Relaxed structures from a DFT study of an adatom of Na on free-standing monolayer 2H-MoS2

They can include metastable forms and reference structures, such as a clean host or a free molecule. Learned potentials proposed many of the starting structures, and made any amorphous part.

A slab (Mo36NaS72, charge +1), relaxed in r2SCAN+rVV10:
109
Lattice="19.0338 0 0 -9.5169 16.4837 0 0 0 19" pbc="T T F"
S 0 1.833 6.881
S 3.176 1.833 6.873
S 6.346 1.833 6.867
S 9.518 1.832 6.865
S 12.689 1.834 6.868
S 15.859 1.834 6.874
S -1.589 4.577 6.87
S 1.589 4.577 6.869
S 4.762 4.578 6.867
S 7.932 4.579 6.864
S 11.103 4.579 6.865
S 14.273 4.578 6.868
S -3.174 7.325 6.866
S 0 7.324 6.866
S 3.174 7.325 6.865
S 6.347 7.325 6.864
S 9.517 7.325 6.865
S 12.688 7.325 6.865
S -4.76 10.072 6.866
S -1.587 10.073 6.865
S 1.587 10.073 6.865
S 4.76 10.073 6.865
S 7.933 10.071 6.867
S 11.102 10.071 6.868
S -6.347 12.819 6.871
S -3.174 12.821 6.867
S 0 12.821 6.865
S 3.174 12.822 6.866
S 6.347 12.819 6.87
S 9.517 12.816 6.874
S -7.93 15.566 6.882
S -4.758 15.57 6.87
S -1.586 15.569 6.865
S 1.587 15.569 6.865
S 4.759 15.571 6.871
S 7.93 15.567 6.882
Mo 0 0 8.432
Mo 3.18 0.005 8.432
Mo 6.348 0.001 8.424
Mo 9.517 0.001 8.421
Mo 12.687 0.002 8.424
Mo 15.855 0.005 8.433
Mo 4.764 2.749 8.427
Mo 7.933 2.748 8.422
Mo 11.102 2.749 8.422
Mo 14.271 2.75 8.429
Mo 1.596 2.751 8.431
Mo 17.44 2.752 8.433
Mo 0.001 5.494 8.424
Mo 3.176 5.496 8.423
Mo 6.348 5.495 8.422
Mo 9.517 5.494 8.421
Mo 12.687 5.495 8.423
Mo 15.859 5.496 8.424
Mo -1.587 8.241 8.422
Mo 1.587 8.241 8.421
Mo 4.76 8.241 8.421
Mo 7.932 8.239 8.422
Mo 11.102 8.239 8.423
Mo 14.274 8.241 8.422
Mo -3.173 10.988 8.422
Mo 0 10.989 8.421
Mo 3.173 10.989 8.421
Mo 6.345 10.985 8.424
Mo 9.517 10.983 8.429
Mo 12.689 10.985 8.425
Mo -4.759 13.736 8.425
Mo -1.586 13.737 8.422
Mo 1.587 13.737 8.422
Mo 4.759 13.736 8.425
Mo 7.931 13.727 8.433
Mo 11.103 13.727 8.433
S 0.001 1.846 9.985
S 3.183 1.837 9.987
S 6.352 1.833 9.98
S 9.517 1.832 9.978
S 12.683 1.833 9.981
S 15.852 1.838 9.987
S -1.59 4.588 9.982
S 1.592 4.587 9.981
S 4.764 4.584 9.98
S 7.933 4.579 9.978
S 11.101 4.579 9.979
S 14.27 4.584 9.981
S -3.174 7.328 9.979
S 0 7.328 9.978
S 3.174 7.328 9.978
S 6.346 7.325 9.978
S 9.517 7.323 9.979
S 12.688 7.325 9.979
S -4.757 10.07 9.979
S -1.586 10.073 9.977
S 1.586 10.073 9.977
S 4.757 10.07 9.978
S 7.929 10.066 9.981
S 11.105 10.066 9.981
S -6.339 12.812 9.983
S -3.17 12.819 9.979
S 0.001 12.82 9.977
S 3.171 12.819 9.978
S 6.34 12.812 9.982
S 9.517 12.809 9.988
S -7.919 15.561 9.985
S -4.748 15.567 9.982
S -1.583 15.568 9.978
S 1.583 15.568 9.978
S 4.749 15.567 9.982
S 7.918 15.561 9.986
Na 0.004 0.001 12.136

A slab (Mo36NaS72, charge +1), relaxed in r2SCAN+rVV10:
109
Lattice="19.0338 0 0 -9.5169 16.4837 0 0 0 19" pbc="T T F"
S 0.005 1.833 6.871
S 3.174 1.835 6.861
S 6.345 1.832 6.855
S 9.517 1.832 6.856
S 12.689 1.834 6.862
S 15.858 1.834 6.873
S -1.586 4.578 6.862
S 1.59 4.578 6.861
S 4.761 4.579 6.856
S 7.931 4.579 6.854
S 11.102 4.579 6.857
S 14.272 4.577 6.862
S -3.173 7.324 6.857
S 0.001 7.324 6.856
S 3.174 7.325 6.855
S 6.346 7.325 6.854
S 9.516 7.325 6.854
S 12.688 7.325 6.855
S -4.759 10.072 6.855
S -1.586 10.072 6.854
S 1.588 10.073 6.855
S 4.76 10.072 6.856
S 7.931 10.071 6.857
S 11.102 10.072 6.855
S -6.346 12.82 6.857
S -3.173 12.821 6.855
S 0.002 12.821 6.855
S 3.175 12.821 6.858
S 6.347 12.818 6.863
S 9.515 12.817 6.862
S -7.931 15.567 6.863
S -4.76 15.569 6.857
S -1.586 15.569 6.855
S 1.588 15.569 6.858
S 4.76 15.568 6.865
S 7.931 15.563 6.872
Mo 3.174 0.002 8.417
Mo 6.346 0.001 8.412
Mo 9.517 0.001 8.413
Mo 12.688 0.001 8.418
Mo 4.763 2.749 8.414
Mo 7.931 2.748 8.411
Mo 11.1 2.749 8.415
Mo -1.585 2.753 8.422
Mo 1.597 2.753 8.424
Mo 14.265 2.753 8.425
Mo 0.003 5.495 8.416
Mo 3.177 5.496 8.414
Mo 6.347 5.495 8.411
Mo 9.516 5.495 8.412
Mo 12.686 5.497 8.415
Mo 15.859 5.495 8.417
Mo -1.586 8.241 8.412
Mo 1.588 8.241 8.411
Mo 4.76 8.241 8.411
Mo 7.931 8.24 8.412
Mo 11.102 8.24 8.411
Mo 14.274 8.241 8.412
Mo -3.173 10.988 8.41
Mo 0.001 10.988 8.411
Mo 3.173 10.988 8.413
Mo 6.345 10.984 8.416
Mo 9.517 10.984 8.415
Mo 12.688 10.987 8.412
Mo -7.93 13.733 8.417
Mo -4.759 13.736 8.412
Mo -1.586 13.736 8.411
Mo 1.587 13.736 8.413
Mo 4.759 13.733 8.419
Mo 7.931 13.725 8.426
Mo -9.511 16.48 8.422
Mo 6.341 16.481 8.422
S 0.01 1.836 9.976
S 3.185 1.833 9.974
S 6.349 1.832 9.968
S 9.513 1.832 9.969
S 12.677 1.833 9.975
S 15.855 1.837 9.976
S -1.585 4.588 9.973
S 1.594 4.588 9.973
S 4.764 4.581 9.969
S 7.931 4.579 9.967
S 11.098 4.581 9.97
S 14.268 4.589 9.975
S -3.174 7.33 9.969
S 0.002 7.33 9.968
S 3.175 7.329 9.968
S 6.346 7.325 9.967
S 9.516 7.325 9.968
S 12.687 7.329 9.969
S -4.758 10.073 9.967
S -1.586 10.073 9.967
S 1.586 10.073 9.967
S 4.757 10.069 9.969
S 7.931 10.066 9.971
S 11.105 10.069 9.969
S -6.341 12.816 9.969
S -3.171 12.82 9.967
S 0 12.82 9.967
S 3.17 12.817 9.97
S 6.341 12.808 9.975
S 9.523 12.808 9.975
S -7.923 15.563 9.974
S -4.754 15.567 9.969
S -1.586 15.567 9.968
S 1.582 15.567 9.97
S 4.752 15.563 9.975
S 7.932 15.559 9.977
Na 17.44 0.91 12.146

A slab (Mo36NaS72, net moment 1 μB), relaxed in r2SCAN+rVV10:
109
Lattice="19.0338 0 0 -9.5169 16.4837 0 0 0 19" pbc="T T F"
S 0 1.837 6.936
S 3.179 1.833 6.924
S 6.348 1.832 6.923
S 9.517 1.832 6.921
S 12.687 1.832 6.924
S 15.857 1.835 6.925
S -1.59 4.58 6.924
S 1.59 4.58 6.923
S 4.762 4.58 6.921
S 7.932 4.578 6.919
S 11.103 4.579 6.92
S 14.273 4.58 6.924
S -3.173 7.327 6.922
S -0.001 7.327 6.921
S 3.173 7.327 6.919
S 6.347 7.325 6.919
S 9.517 7.325 6.92
S 12.688 7.325 6.921
S -4.758 10.073 6.923
S -1.587 10.073 6.922
S 1.586 10.074 6.921
S 4.758 10.073 6.92
S 7.931 10.07 6.923
S 11.104 10.07 6.924
S -6.345 12.816 6.927
S -3.171 12.82 6.925
S 0 12.821 6.923
S 3.171 12.82 6.923
S 6.345 12.817 6.925
S 9.517 12.814 6.926
S -7.926 15.565 6.937
S -4.755 15.569 6.926
S -1.585 15.567 6.923
S 1.586 15.568 6.922
S 4.756 15.57 6.926
S 7.927 15.565 6.938
Mo 0.001 0.001 8.481
Mo 3.186 0.008 8.483
Mo 6.35 0 8.478
Mo 9.517 0.001 8.476
Mo 12.684 0 8.478
Mo 15.849 0.009 8.482
Mo 4.764 2.75 8.479
Mo 7.934 2.749 8.475
Mo 11.101 2.749 8.476
Mo 14.271 2.75 8.481
Mo 1.602 2.754 8.48
Mo 17.434 2.755 8.482
Mo -3.175 5.499 8.477
Mo 0 5.497 8.476
Mo 3.176 5.499 8.474
Mo 6.348 5.495 8.473
Mo 9.517 5.494 8.474
Mo 12.686 5.495 8.476
Mo -1.587 8.243 8.476
Mo 1.587 8.242 8.474
Mo 4.76 8.241 8.473
Mo 7.931 8.238 8.475
Mo 11.102 8.238 8.476
Mo 14.274 8.241 8.476
Mo -6.343 10.984 8.479
Mo -3.172 10.988 8.478
Mo 0 10.989 8.476
Mo 3.172 10.988 8.475
Mo 6.342 10.984 8.477
Mo 9.517 10.983 8.481
Mo -4.757 13.735 8.48
Mo -1.585 13.736 8.478
Mo 1.585 13.736 8.477
Mo 4.757 13.735 8.478
Mo 7.931 13.72 8.483
Mo 11.101 13.72 8.483
S 3.184 1.838 10.036
S 6.353 1.833 10.031
S 9.517 1.833 10.03
S 12.682 1.832 10.032
S 15.852 1.838 10.037
S 0.001 1.855 10.027
S -1.591 4.588 10.031
S 1.593 4.589 10.029
S 4.763 4.585 10.029
S 7.932 4.579 10.029
S 11.102 4.58 10.03
S 14.271 4.585 10.031
S -3.173 7.329 10.031
S 0 7.329 10.029
S 3.174 7.328 10.028
S 6.346 7.324 10.028
S 9.516 7.324 10.029
S 12.687 7.324 10.03
S -4.757 10.07 10.032
S -1.586 10.072 10.031
S 1.587 10.072 10.029
S 4.756 10.07 10.029
S 7.927 10.065 10.031
S 11.106 10.065 10.032
S -6.34 12.811 10.033
S -3.169 12.819 10.032
S 0 12.82 10.031
S 3.17 12.818 10.03
S 6.339 12.81 10.032
S 9.516 12.809 10.038
S -7.911 15.557 10.028
S -4.748 15.568 10.033
S -1.583 15.567 10.032
S 1.584 15.567 10.031
S 4.748 15.568 10.032
S 7.912 15.557 10.028
Na 0.001 0.003 12.081

A slab (Mo36NaS72, net moment 1 μB), relaxed in r2SCAN+rVV10:
109
Lattice="19.0338 0 0 -9.5169 16.4837 0 0 0 19" pbc="T T F"
S 0.006 1.834 6.927
S 3.179 1.833 6.919
S 6.347 1.833 6.916
S 9.515 1.831 6.917
S 12.685 1.834 6.919
S 15.856 1.837 6.93
S -1.585 4.581 6.92
S 1.591 4.583 6.919
S 4.761 4.58 6.915
S 7.932 4.579 6.915
S 11.101 4.581 6.918
S 14.269 4.58 6.92
S -3.174 7.327 6.919
S 0 7.326 6.918
S 3.175 7.327 6.916
S 6.345 7.326 6.915
S 9.515 7.325 6.915
S 12.688 7.326 6.916
S -4.759 10.072 6.916
S -1.585 10.073 6.917
S 1.586 10.074 6.917
S 4.757 10.072 6.917
S 7.932 10.07 6.917
S 11.103 10.072 6.916
S -6.344 12.818 6.918
S -3.172 12.821 6.917
S 0 12.82 6.917
S 3.173 12.819 6.919
S 6.344 12.816 6.919
S 9.516 12.814 6.92
S -7.928 15.566 6.919
S -4.758 15.567 6.917
S -1.585 15.567 6.917
S 1.586 15.569 6.919
S 4.755 15.565 6.923
S 7.933 15.56 6.929
Mo 3.176 -0.001 8.473
Mo 6.346 0 8.471
Mo 9.515 0 8.472
Mo 12.685 0.002 8.475
Mo 7.931 2.749 8.47
Mo 11.099 2.749 8.473
Mo -1.583 2.757 8.474
Mo 1.601 2.755 8.476
Mo 4.764 2.75 8.471
Mo 14.259 2.755 8.478
Mo 0.002 5.498 8.473
Mo 3.178 5.498 8.471
Mo 6.346 5.495 8.469
Mo 9.515 5.495 8.47
Mo 12.685 5.499 8.473
Mo 15.858 5.496 8.474
Mo -4.761 8.242 8.471
Mo -1.586 8.243 8.471
Mo 1.588 8.242 8.471
Mo 4.76 8.241 8.47
Mo 7.931 8.239 8.47
Mo 11.101 8.241 8.47
Mo -6.345 10.986 8.471
Mo -3.172 10.989 8.471
Mo 0 10.989 8.471
Mo 3.171 10.987 8.472
Mo 6.344 10.984 8.473
Mo 9.518 10.983 8.472
Mo -7.93 13.732 8.473
Mo -4.757 13.736 8.471
Mo -1.586 13.736 8.471
Mo 1.586 13.736 8.472
Mo 4.758 13.731 8.475
Mo 7.93 13.719 8.478
Mo -9.507 16.48 8.474
Mo 6.339 16.479 8.474
S 0.015 1.839 10.022
S 3.186 1.832 10.026
S 6.348 1.833 10.024
S 9.512 1.831 10.026
S 12.677 1.833 10.03
S 15.849 1.842 10.02
S -1.585 4.587 10.028
S 1.594 4.59 10.026
S 4.763 4.581 10.025
S 7.931 4.579 10.024
S 11.098 4.583 10.026
S 14.266 4.588 10.028
S -3.174 7.33 10.025
S 0.001 7.329 10.025
S 3.176 7.328 10.024
S 6.345 7.326 10.024
S 9.515 7.325 10.025
S 12.687 7.329 10.026
S -4.759 10.073 10.025
S -1.586 10.074 10.025
S 1.585 10.074 10.025
S 4.756 10.069 10.025
S 7.932 10.067 10.026
S 11.105 10.07 10.025
S -6.341 12.817 10.025
S -3.172 12.821 10.025
S -0.002 12.819 10.025
S 3.171 12.817 10.026
S 6.34 12.809 10.029
S 9.521 12.808 10.027
S -7.922 15.564 10.027
S -4.755 15.566 10.025
S -1.586 15.567 10.025
S 1.582 15.568 10.027
S 4.751 15.563 10.026
S 7.934 15.551 10.022
Na 17.443 0.916 12.085

A slab (Mo36NaS72, net moment 1 μB), relaxed in r2SCAN+rVV10:
109
Lattice="19.0338 0 0 -9.5169 16.4837 0 0 0 19" pbc="T T F"
S 0.001 1.837 6.92
S 3.177 1.834 6.919
S 6.348 1.831 6.917
S 9.518 1.832 6.916
S 12.686 1.833 6.917
S 15.857 1.833 6.918
S -1.588 4.58 6.917
S 1.588 4.579 6.917
S 4.761 4.58 6.916
S 7.931 4.578 6.915
S 11.103 4.577 6.915
S 14.275 4.58 6.916
S -3.172 7.326 6.916
S 0 7.327 6.916
S 3.172 7.326 6.915
S 6.345 7.323 6.915
S 9.518 7.323 6.915
S 12.689 7.324 6.916
S -4.758 10.073 6.918
S -1.587 10.074 6.917
S 1.586 10.073 6.917
S 4.758 10.073 6.917
S 7.929 10.068 6.918
S 11.104 10.068 6.92
S -6.343 12.82 6.92
S -3.171 12.821 6.919
S 0 12.822 6.918
S 3.17 12.822 6.919
S 6.342 12.818 6.92
S 9.518 12.815 6.927
S -7.924 15.57 6.928
S -4.753 15.571 6.921
S -1.585 15.569 6.918
S 1.585 15.568 6.917
S 4.755 15.572 6.92
S 7.924 15.572 6.929
Mo 0.001 0.01 8.473
Mo 3.187 0.01 8.478
Mo 6.351 0.002 8.474
Mo 9.517 0.001 8.472
Mo 12.684 0.001 8.473
Mo 15.847 0.01 8.477
Mo 4.764 2.75 8.472
Mo 7.933 2.748 8.47
Mo 11.102 2.748 8.47
Mo 17.443 2.75 8.473
Mo 1.59 2.751 8.473
Mo 14.272 2.751 8.472
Mo -3.173 5.496 8.47
Mo 0.001 5.496 8.47
Mo 3.174 5.496 8.47
Mo 6.347 5.493 8.469
Mo 9.517 5.493 8.469
Mo 12.688 5.494 8.47
Mo -4.759 8.24 8.47
Mo -1.586 8.242 8.47
Mo 1.586 8.242 8.47
Mo 4.758 8.24 8.47
Mo 7.931 8.236 8.471
Mo 11.104 8.236 8.471
Mo -6.343 10.987 8.474
Mo -3.172 10.988 8.472
Mo 0 10.989 8.471
Mo 3.172 10.988 8.471
Mo 6.343 10.985 8.473
Mo 9.515 10.973 8.476
Mo -7.923 13.732 8.474
Mo -4.756 13.736 8.475
Mo -1.585 13.738 8.473
Mo 1.585 13.737 8.472
Mo 4.755 13.739 8.474
Mo 7.923 13.73 8.473
S 0.001 1.843 10.026
S 3.18 1.843 10.028
S 6.351 1.834 10.026
S 9.518 1.834 10.025
S 12.684 1.835 10.026
S 15.854 1.842 10.028
S -1.588 4.583 10.024
S 1.588 4.582 10.024
S 4.762 4.583 10.024
S 7.931 4.579 10.024
S 11.103 4.578 10.024
S 14.274 4.583 10.024
S -3.172 7.325 10.024
S 0.001 7.327 10.024
S 3.171 7.326 10.024
S 6.344 7.321 10.024
S 9.518 7.321 10.025
S 12.69 7.322 10.024
S -4.756 10.07 10.026
S -1.586 10.073 10.025
S 1.586 10.072 10.025
S 4.756 10.07 10.025
S 7.924 10.061 10.027
S 11.107 10.061 10.026
S -6.339 12.816 10.028
S -3.168 12.819 10.026
S 0.001 12.821 10.026
S 3.168 12.82 10.025
S 6.337 12.815 10.026
S 9.517 12.806 10.021
S -7.917 15.576 10.022
S -4.746 15.57 10.028
S -1.583 15.569 10.027
S 1.583 15.568 10.026
S 4.747 15.571 10.028
S 7.916 15.577 10.02
Na 9.514 14.645 12.085

A slab (Mo36NaS72, net moment 1 μB), relaxed in r2SCAN+rVV10:
109
Lattice="19.0338 0 0 -9.5169 16.4837 0 0 0 19" pbc="T T F"
S 0.001 1.836 6.938
S 3.179 1.834 6.928
S 6.348 1.833 6.926
S 9.517 1.833 6.922
S 12.687 1.833 6.925
S 15.857 1.835 6.927
S -1.59 4.579 6.926
S 1.591 4.579 6.926
S 4.762 4.58 6.925
S 7.932 4.578 6.922
S 11.103 4.579 6.922
S 14.272 4.581 6.925
S -3.173 7.327 6.921
S 0 7.326 6.923
S 3.173 7.326 6.921
S 6.347 7.324 6.922
S 9.517 7.325 6.922
S 12.687 7.325 6.923
S -4.758 10.072 6.922
S -1.587 10.073 6.92
S 1.587 10.073 6.92
S 4.759 10.072 6.921
S 7.931 10.069 6.925
S 11.103 10.07 6.926
S -6.345 12.816 6.926
S -3.172 12.821 6.923
S 0 12.821 6.92
S 3.173 12.821 6.922
S 6.347 12.816 6.925
S 9.518 12.814 6.928
S -7.926 15.565 6.939
S -4.756 15.571 6.926
S -1.585 15.568 6.921
S 1.585 15.568 6.921
S 4.756 15.571 6.925
S 7.926 15.565 6.938
Mo 0 -0.001 8.483
Mo 3.186 0.009 8.484
Mo 6.35 -0.001 8.479
Mo 9.517 0 8.476
Mo 12.684 -0.001 8.478
Mo 15.849 0.009 8.483
Mo 7.934 2.749 8.478
Mo 11.101 2.749 8.478
Mo 1.602 2.754 8.484
Mo 4.764 2.75 8.483
Mo 14.271 2.75 8.482
Mo 17.434 2.754 8.484
Mo -3.175 5.499 8.478
Mo 0 5.495 8.478
Mo 3.175 5.499 8.478
Mo 6.348 5.495 8.478
Mo 9.517 5.494 8.477
Mo 12.686 5.496 8.478
Mo -4.759 8.241 8.476
Mo -1.586 8.243 8.475
Mo 1.587 8.243 8.475
Mo 4.76 8.241 8.476
Mo 7.932 8.238 8.478
Mo 11.102 8.238 8.478
Mo -6.342 10.984 8.479
Mo -3.172 10.988 8.476
Mo 0 10.989 8.474
Mo 3.172 10.988 8.475
Mo 6.342 10.984 8.478
Mo 9.517 10.983 8.483
Mo -4.757 13.736 8.479
Mo -1.584 13.736 8.475
Mo 1.586 13.736 8.475
Mo 4.758 13.736 8.478
Mo 7.932 13.72 8.483
Mo 11.102 13.72 8.484
S 3.183 1.837 10.039
S 6.353 1.832 10.033
S 9.517 1.832 10.031
S 12.682 1.831 10.032
S 15.852 1.838 10.038
S 0 1.851 10.029
S -1.592 4.587 10.033
S 1.592 4.587 10.033
S 4.763 4.586 10.033
S 7.933 4.579 10.032
S 11.102 4.579 10.032
S 14.271 4.586 10.033
S -3.172 7.33 10.031
S 0 7.329 10.029
S 3.173 7.33 10.031
S 6.346 7.325 10.031
S 9.517 7.324 10.032
S 12.689 7.325 10.032
S -4.755 10.071 10.031
S -1.585 10.073 10.029
S 1.586 10.073 10.029
S 4.755 10.071 10.03
S 7.927 10.066 10.033
S 11.107 10.066 10.033
S -6.339 12.811 10.033
S -3.168 12.819 10.029
S 0.001 12.82 10.029
S 3.17 12.819 10.029
S 6.34 12.811 10.032
S 9.517 12.809 10.039
S -7.913 15.557 10.029
S -4.747 15.568 10.033
S -1.582 15.566 10.031
S 1.583 15.566 10.03
S 4.747 15.568 10.032
S 7.912 15.557 10.029
Na 0 -0.002 12.08

A slab (Mo36NaS72, charge +1), relaxed in HSE06:
109
Lattice="18.902 0 0 -9.451 16.3696 0 0 0 19" pbc="T T F"
S 0 1.82 6.883
S 3.153 1.821 6.874
S 6.301 1.821 6.865
S 9.451 1.821 6.861
S 12.602 1.821 6.865
S 15.75 1.821 6.874
S -1.577 4.544 6.869
S 1.578 4.544 6.869
S 4.728 4.546 6.865
S 7.877 4.547 6.861
S 11.026 4.547 6.861
S 14.175 4.546 6.865
S -3.152 7.274 6.861
S 0 7.272 6.862
S 3.152 7.274 6.861
S 6.303 7.274 6.861
S 9.451 7.275 6.861
S 12.6 7.275 6.861
S -4.727 10.003 6.861
S -1.576 10.003 6.859
S 1.576 10.003 6.859
S 4.728 10.003 6.861
S 7.878 10.003 6.865
S 11.025 10.003 6.865
S -6.304 12.731 6.869
S -3.153 12.734 6.862
S 0 12.733 6.859
S 3.153 12.734 6.862
S 6.305 12.731 6.87
S 9.451 12.729 6.874
S -7.874 15.459 6.884
S -4.727 15.464 6.87
S -1.575 15.462 6.861
S 1.576 15.462 6.861
S 4.727 15.464 6.87
S 7.875 15.459 6.884
Mo 0 0 8.425
Mo 3.158 0.005 8.426
Mo 6.304 0.001 8.414
Mo 9.451 0.001 8.409
Mo 12.599 0.002 8.414
Mo 15.744 0.005 8.426
Mo 1.584 2.733 8.425
Mo 4.73 2.731 8.419
Mo 7.878 2.73 8.411
Mo 11.025 2.73 8.411
Mo 14.172 2.731 8.419
Mo 17.319 2.733 8.425
Mo -3.153 5.459 8.414
Mo 0 5.456 8.415
Mo 3.154 5.458 8.414
Mo 6.303 5.457 8.411
Mo 9.451 5.456 8.409
Mo 12.599 5.457 8.411
Mo -4.726 8.184 8.409
Mo -1.576 8.185 8.408
Mo 1.576 8.185 8.408
Mo 4.727 8.184 8.409
Mo 7.877 8.183 8.411
Mo 11.026 8.183 8.411
Mo -6.3 10.91 8.414
Mo -3.151 10.913 8.408
Mo 0 10.913 8.406
Mo 3.151 10.913 8.408
Mo 6.301 10.91 8.414
Mo 9.451 10.908 8.419
Mo -4.725 13.641 8.415
Mo -1.575 13.642 8.408
Mo 1.575 13.642 8.408
Mo 4.726 13.641 8.415
Mo 7.877 13.632 8.426
Mo 11.026 13.632 8.425
S 0.001 1.833 9.969
S 3.162 1.826 9.971
S 6.309 1.821 9.962
S 9.451 1.819 9.958
S 12.594 1.821 9.962
S 15.741 1.826 9.971
S 7.878 4.548 9.959
S 11.024 4.548 9.959
S -1.58 4.559 9.965
S 1.58 4.558 9.965
S 4.731 4.553 9.962
S 14.171 4.553 9.962
S -3.151 7.279 9.958
S 0 7.279 9.957
S 3.152 7.279 9.958
S 6.302 7.275 9.958
S 9.451 7.273 9.959
S 12.601 7.275 9.958
S -4.722 10.001 9.958
S -1.574 10.004 9.955
S 1.575 10.004 9.955
S 4.723 10.001 9.958
S 7.874 9.996 9.962
S 11.029 9.996 9.962
S -6.293 12.722 9.965
S -3.146 12.73 9.958
S 0 12.731 9.955
S 3.147 12.73 9.958
S 6.294 12.722 9.965
S 9.452 12.719 9.971
S -7.863 15.453 9.969
S -4.713 15.459 9.965
S -1.571 15.459 9.958
S 1.572 15.459 9.958
S 4.714 15.459 9.965
S 7.864 15.453 9.969
Na 0.001 -0.001 12.141

A slab (Mo36NaS72, charge +1), relaxed in HSE06:
109
Lattice="18.902 0 0 -9.451 16.3696 0 0 0 19" pbc="T T F"
S 7.876 4.548 6.85
S 6.302 7.275 6.849
S 9.45 7.275 6.85
S -1.575 10.003 6.85
S 0.004 1.821 6.868
S 3.151 1.823 6.857
S 6.301 1.82 6.851
S 9.451 1.82 6.852
S 12.601 1.822 6.86
S 15.747 1.822 6.869
S -1.575 4.547 6.858
S 1.579 4.546 6.857
S 4.727 4.548 6.851
S 11.025 4.548 6.853
S 14.172 4.546 6.859
S -3.152 7.274 6.852
S 0.001 7.274 6.852
S 3.152 7.275 6.851
S 12.6 7.275 6.851
S -4.726 10.003 6.85
S 1.576 10.004 6.85
S 4.727 10.003 6.852
S 7.876 10.003 6.853
S 11.025 10.003 6.852
S -6.303 12.732 6.853
S -3.151 12.733 6.85
S 0.001 12.733 6.851
S 3.153 12.733 6.854
S 6.303 12.73 6.86
S 9.448 12.729 6.859
S -7.877 15.46 6.859
S -4.727 15.462 6.853
S -1.575 15.461 6.851
S 1.577 15.462 6.854
S 4.726 15.46 6.861
S 7.875 15.455 6.869
Mo 3.152 0.002 8.405
Mo 6.302 0.001 8.399
Mo 9.45 0.001 8.4
Mo 12.599 0.002 8.407
Mo -1.575 2.735 8.41
Mo 1.585 2.734 8.413
Mo 4.729 2.73 8.402
Mo 7.876 2.73 8.399
Mo 11.023 2.73 8.404
Mo 14.167 2.734 8.415
Mo -3.153 5.458 8.405
Mo 0.003 5.458 8.404
Mo 3.154 5.459 8.402
Mo 6.302 5.457 8.399
Mo 9.45 5.457 8.399
Mo 12.598 5.459 8.403
Mo -4.727 8.185 8.399
Mo -1.575 8.185 8.399
Mo 1.577 8.185 8.399
Mo 4.727 8.184 8.399
Mo 7.876 8.183 8.399
Mo 11.025 8.184 8.399
Mo -6.301 10.912 8.4
Mo -3.151 10.913 8.398
Mo 0 10.913 8.398
Mo 3.151 10.912 8.4
Mo 6.301 10.909 8.404
Mo 9.451 10.909 8.403
Mo -7.876 13.639 8.406
Mo -4.726 13.642 8.4
Mo -1.575 13.642 8.398
Mo 1.575 13.642 8.401
Mo 4.726 13.639 8.407
Mo 7.876 13.63 8.415
Mo -9.446 16.367 8.41
Mo 6.296 16.367 8.411
S 6.305 1.82 9.948
S 9.447 1.82 9.949
S 7.876 4.548 9.947
S 4.731 4.55 9.949
S -3.152 7.28 9.948
S 0.002 7.28 9.948
S 3.153 7.279 9.948
S 6.301 7.275 9.947
S 9.45 7.275 9.948
S 12.599 7.279 9.949
S -4.725 10.004 9.947
S -1.575 10.005 9.946
S 1.575 10.004 9.947
S 4.724 10 9.949
S 11.028 10 9.949
S -6.297 12.728 9.949
S -3.149 12.731 9.946
S -0.001 12.731 9.947
S -4.721 15.459 9.948
S -1.576 15.46 9.947
S 0.007 1.824 9.955
S 3.163 1.821 9.953
S 12.589 1.821 9.955
S 15.745 1.825 9.956
S -1.575 4.558 9.953
S 1.583 4.558 9.953
S 11.021 4.551 9.95
S 14.169 4.558 9.954
S 7.876 9.997 9.95
S 3.147 12.728 9.95
S 6.296 12.72 9.955
S 9.457 12.72 9.955
S -7.867 15.456 9.954
S 1.57 15.459 9.95
S 4.718 15.456 9.955
S 7.876 15.452 9.955
Na 17.328 0.887 12.151
